Relaxed structures: P63/mmc InGaO3(0001) on P63mc ZnO(0001)A

4 cells of InGaO3(0001) on 4 of ZnO(0001)A, with [1-210] along [11-20]; the film is strained by −2.7% and −2.7% in the plane and +2.5% along its normal. The learned potential PET-MAD placed the film on the substrate, for up to three pairs of terminations. DFT then relaxed up to 6 Å on each side of the interface, with the rest of the substrate held and the rest of the film rigid, and the same atoms of each slab alone.

The interface (12 Ga, 12 In, 72 O and 36 Zn atoms), relaxed in r2SCAN+rVV10:
132
Lattice="6.4641 0 0 -3.232 5.5981 0 0 0 56" pbc="T T F"
O 1.612 0.902 6.66
O -0.032 3.749 6.666
O 3.259 3.75 6.664
Zn 0.236 2.005 7.242
Zn 2.99 2.005 7.238
Zn 1.613 4.393 7.232
Zn -1.618 4.667 7.169
O -0.012 1.861 9.182
O 3.242 1.861 9.178
O -1.617 4.666 9.218
O 1.615 4.678 9.175
Zn 1.615 0.912 9.817
Zn 4.846 0.931 9.82
Zn -0.019 3.743 9.816
Zn 3.249 3.742 9.816
O 1.616 0.933 11.787
O 4.848 0.933 11.787
O 0 3.732 11.787
O 3.232 3.732 11.787
Zn 0 1.866 12.412
Zn 3.232 1.866 12.412
Zn -1.616 4.665 12.412
Zn 1.616 4.665 12.412
O 0 1.866 14.388
O 3.232 1.866 14.388
O -1.616 4.665 14.388
O 1.616 4.665 14.388
Zn 1.616 0.933 15.013
Zn 4.848 0.933 15.013
Zn 0 3.732 15.013
Zn 3.232 3.732 15.013
O 1.616 0.933 16.989
O 4.848 0.933 16.989
O 0 3.732 16.989
O 3.232 3.732 16.989
Zn 0 1.866 17.614
Zn 3.232 1.866 17.614
Zn -1.616 4.665 17.614
Zn 1.616 4.665 17.614
O 0 1.866 19.59
O 3.232 1.866 19.59
O -1.616 4.665 19.59
O 1.616 4.665 19.59
Zn 1.616 0.933 20.215
Zn 4.848 0.933 20.215
Zn 0 3.732 20.215
Zn 3.232 3.732 20.215
O 1.616 0.933 22.191
O 4.848 0.933 22.191
O 0 3.732 22.191
O 3.232 3.732 22.191
Zn 0 1.866 22.816
Zn 3.232 1.866 22.816
Zn -1.616 4.665 22.816
Zn 1.616 4.665 22.816
O 0.007 1.862 24.777
O 3.222 1.862 24.777
O -1.617 4.677 24.777
O 1.615 4.666 24.796
Zn 4.847 0.956 25.4
Zn -0.02 3.723 25.4
Zn 3.25 3.722 25.399
Zn 1.615 0.934 25.468
O 1.613 0.936 27.416
O 4.846 0.945 27.371
O -0.012 3.73 27.371
O 3.24 3.729 27.371
Zn 1.614 4.666 27.726
Zn -0.012 1.874 28.101
Zn 3.239 1.874 28.102
Zn -1.618 4.658 28.102
O 0.002 1.869 30.005
O 3.221 1.87 30.005
O -1.621 4.678 30.005
Ga 1.612 0.939 30.525
Ga -1.62 2.806 30.906
O 4.843 1.129 32.25
O -0.167 3.646 32.25
O 3.388 3.646 32.25
O 1.611 0.941 32.363
In 1.611 4.673 33.091
In -0.011 1.877 33.488
In 3.233 1.877 33.487
In -1.621 4.665 33.487
O 1.611 2.877 34.458
O 0.056 5.571 34.458
O 3.166 5.571 34.458
O 4.843 2.807 34.566
Ga 3.226 0.009 36.465
Ga 6.458 0.009 36.465
O -0.006 1.875 36.465
O 3.226 1.875 36.465
Ga 1.61 2.808 36.465
Ga 4.842 2.808 36.465
O -1.622 4.674 36.465
O 1.61 4.674 36.465
O -0.006 0.009 38.446
O 3.226 0.009 38.446
O -1.622 2.808 38.446
O 1.61 2.808 38.446
In -0.005 1.875 39.547
In 3.227 1.875 39.547
In -1.621 4.674 39.547
In 1.611 4.674 39.547
O 1.611 0.942 40.647
O 4.843 0.942 40.647
O -0.005 3.741 40.647
O 3.227 3.741 40.647
Ga 1.611 0.942 42.629
Ga 4.843 0.942 42.629
O -0.005 1.875 42.628
O 3.227 1.875 42.628
Ga -0.005 3.741 42.629
Ga 3.227 3.741 42.629
O -1.621 4.674 42.628
O 1.611 4.674 42.628
O 4.838 0.945 44.565
O -0.011 3.744 44.565
O 1.613 0.94 44.651
O 3.229 3.739 44.651
In -0.03 1.889 45.608
In 1.586 4.688 45.608
In 3.261 1.856 45.806
In -1.587 4.655 45.806
O 6.404 0.039 46.849
O -1.563 2.774 46.794
O 1.556 2.838 46.849
O 0.053 5.573 46.794
Ga 5.928 0.309 48.594
Ga 1.08 3.108 48.594
O 0.196 1.753 49.347
O 1.812 4.552 49.347

The strained slab of P63/mmc InGaO3(0001) alone (12 Ga, 12 In and 36 O atoms), relaxed in r2SCAN+rVV10:
60
Lattice="6.4641 0 0 -3.232 5.5981 0 0 0 33.6" pbc="T T F"
O 3.072 1.966 7.031
O -1.777 4.765 7.031
Ga 2.2 0.603 7.779
Ga 3.816 3.402 7.779
O 1.658 0.914 9.498
O 4.769 0.983 9.537
O 3.274 3.713 9.498
O -0.079 3.782 9.537
In -0.046 1.897 10.53
In 1.57 4.696 10.53
In 3.241 1.865 10.745
In -1.607 4.665 10.744
O 6.443 0.017 11.691
O 1.595 2.816 11.691
O 3.23 0.006 11.779
O -1.618 2.805 11.779
Ga 3.224 0.008 13.716
Ga 6.457 0.008 13.716
O -0.008 1.874 13.716
O 3.224 1.874 13.716
Ga 1.608 2.808 13.716
Ga 4.84 2.808 13.716
O -1.624 4.673 13.716
O 1.608 4.673 13.716
O 3.225 0.009 15.697
O 6.457 0.009 15.697
O 1.609 2.808 15.697
O 4.841 2.808 15.697
In -0.007 1.875 16.797
In 3.225 1.875 16.797
In -1.623 4.674 16.797
In 1.609 4.674 16.797
O 1.61 0.942 17.898
O 4.842 0.942 17.898
O -0.006 3.741 17.898
O 3.226 3.741 17.898
Ga 1.609 0.941 19.88
Ga 4.841 0.941 19.88
O -0.006 1.874 19.879
O 3.226 1.874 19.879
Ga -0.007 3.74 19.88
Ga 3.225 3.74 19.88
O -1.622 4.673 19.879
O 1.61 4.673 19.879
O 4.836 0.944 21.816
O -0.012 3.744 21.816
O 1.612 0.94 21.902
O 3.228 3.739 21.902
In -0.031 1.888 22.859
In 1.585 4.687 22.859
In 3.259 1.855 23.057
In -1.589 4.654 23.057
O -1.564 2.774 24.045
O 0.052 5.573 24.045
O 6.403 0.039 24.1
O 1.554 2.838 24.1
Ga 5.927 0.309 25.845
Ga 1.079 3.108 25.845
O 0.194 1.752 26.598
O 1.811 4.551 26.598

The interface (12 Ga, 12 In, 72 O and 36 Zn atoms), relaxed in r2SCAN+rVV10:
132
Lattice="6.4641 0 0 -3.232 5.5981 0 0 0 57.6" pbc="T T F"
Zn -1.614 2.807 6.988
O 4.848 1.047 7.816
O -0.098 3.687 7.823
O 3.324 3.684 7.822
O 1.618 0.937 7.902
Zn 1.617 4.67 8.223
Zn 0.111 1.802 8.592
Zn 3.121 1.805 8.594
Zn -1.62 4.796 8.601
O 1.618 4.664 10.296
O -0.006 1.868 10.537
O 3.228 1.867 10.543
O -1.617 4.662 10.543
Zn 1.614 0.933 11.132
Zn 4.846 0.889 11.088
Zn 0.039 3.752 11.09
Zn 3.193 3.751 11.092
O 1.616 0.933 13.074
O 4.848 0.933 13.074
O 0 3.732 13.074
O 3.232 3.732 13.074
Zn 0 1.866 13.7
Zn 3.232 1.866 13.7
Zn -1.616 4.665 13.7
Zn 1.616 4.665 13.7
O 0 1.866 15.675
O 3.232 1.866 15.675
O -1.616 4.665 15.675
O 1.616 4.665 15.675
Zn 1.616 0.933 16.301
Zn 4.848 0.933 16.301
Zn 0 3.732 16.301
Zn 3.232 3.732 16.301
O 1.616 0.933 18.276
O 4.848 0.933 18.276
O 0 3.732 18.276
O 3.232 3.732 18.276
Zn 0 1.866 18.901
Zn 3.232 1.866 18.901
Zn -1.616 4.665 18.901
Zn 1.616 4.665 18.901
O 0 1.866 20.877
O 3.232 1.866 20.877
O -1.616 4.665 20.877
O 1.616 4.665 20.877
Zn 1.616 0.933 21.502
Zn 4.848 0.933 21.502
Zn 0 3.732 21.502
Zn 3.232 3.732 21.502
O 1.616 0.933 23.478
O 4.848 0.933 23.478
O 0 3.732 23.478
O 3.232 3.732 23.478
Zn 0 1.866 24.103
Zn 3.232 1.866 24.103
Zn -1.616 4.665 24.103
Zn 1.616 4.665 24.103
O 1.618 4.678 26.045
O -0.002 1.878 26.069
O 3.244 1.876 26.069
O -1.614 4.666 26.088
Zn 1.62 0.954 26.635
Zn 0.047 3.746 26.744
Zn 3.189 3.744 26.744
Zn 4.854 0.907 26.757
O 1.624 0.951 28.674
O 4.862 1.004 28.67
O -0.019 3.733 28.683
O 3.254 3.727 28.682
Zn -1.617 4.656 28.904
Zn -0.01 1.897 29.135
Zn 3.266 1.89 29.13
O 0.024 1.699 31.207
O 3.245 1.698 31.203
Ga 4.863 1.602 32.046
Ga 1.634 1.651 32.065
O 2.358 0.329 33.407
O 5.589 0.32 33.404
O 1.102 2.836 33.525
O 4.334 2.824 33.513
In -2.328 4.811 34.446
In 0.902 4.816 34.457
In -0.605 2.028 34.821
In 2.628 2.028 34.831
O -0.655 3.971 35.663
O 2.581 3.973 35.664
O 0.972 1.024 35.757
O 4.208 1.025 35.759
Ga 0.97 1.098 37.716
Ga 4.202 1.098 37.716
O -0.646 2.031 37.716
O 2.586 2.031 37.716
Ga -0.646 3.897 37.716
Ga 2.586 3.897 37.716
O -2.262 4.83 37.716
O 0.97 4.83 37.716
O 0.97 1.098 39.697
O 4.202 1.098 39.697
O -0.646 3.897 39.697
O 2.586 3.897 39.697
In -0.646 2.03 40.798
In 2.586 2.03 40.798
In -2.262 4.829 40.798
In 0.97 4.829 40.798
O 2.587 0.164 41.898
O 5.819 0.164 41.898
O 0.971 2.963 41.898
O 4.203 2.963 41.898
Ga 2.586 0.164 43.88
Ga 5.818 0.164 43.88
O -0.646 2.03 43.879
O 2.586 2.03 43.879
Ga 0.97 2.963 43.88
Ga 4.202 2.963 43.88
O -2.262 4.829 43.879
O 0.97 4.829 43.879
O 2.586 0.17 45.816
O 5.818 0.17 45.816
O 0.97 2.96 45.902
O 4.202 2.96 45.902
In -2.262 4.857 46.86
In 0.97 4.857 46.86
In -0.646 1.991 47.057
In 2.586 1.991 47.057
O 0.97 1.029 48.045
O 4.202 1.029 48.045
O -0.647 3.959 48.1
O 2.585 3.959 48.1
Ga -0.651 4.506 49.845
Ga 2.581 4.506 49.845
O -2.267 4.594 50.598
O 0.965 4.594 50.598
